Relaxed structures: ZrS2 on MoSe2

In the stack, the two sheets are strained by up to about 3% to share a cell.

The stack (Mo9S14Se18Zr7), relaxed in r2SCAN+rVV10:
48
Lattice="9.8281 0 0 -4.914 8.5113 0 0 0 23.6339" pbc="T T F"
Se 0.001 1.891 6.988
Se 3.277 1.891 6.988
Se 6.552 1.891 6.989
Se -1.639 4.728 6.987
Se 1.639 4.729 6.987
Se 4.914 4.728 6.989
Se -3.276 7.565 6.989
Se -0.001 7.566 6.988
Se 3.276 7.566 6.989
Mo 0 0 8.661
Mo 3.274 0.001 8.66
Mo 6.551 0 8.66
Mo -1.637 2.834 8.658
Mo 1.64 2.838 8.658
Mo 4.915 2.837 8.661
Mo -3.276 5.674 8.66
Mo -0.001 5.674 8.656
Mo 3.277 5.676 8.659
Se 0.005 1.892 10.329
Se 3.278 1.894 10.333
Se 6.553 1.89 10.334
Se -1.637 4.723 10.324
Se 1.637 4.733 10.322
Se 4.914 4.729 10.334
Se -3.276 7.564 10.335
Se -0.005 7.564 10.328
Se 3.273 7.568 10.333
S 2.416 0.573 13.763
S 8.731 1.792 13.767
S 5.222 3.008 13.763
S 1.714 4.219 13.774
S -1.797 5.444 13.771
S 4.522 6.655 13.763
S 1.016 7.872 13.767
Zr 0.31 0.169 15.191
Zr 6.628 1.385 15.192
Zr 3.119 2.6 15.192
Zr -0.391 3.818 15.194
Zr 5.927 5.034 15.192
Zr 2.416 6.251 15.193
Zr -1.095 7.465 15.193
S 4.521 0.981 16.618
S 1.01 2.195 16.617
S 7.33 3.411 16.617
S 3.821 4.628 16.617
S 0.31 5.845 16.617
S -3.2 7.062 16.619
S 3.119 8.277 16.618
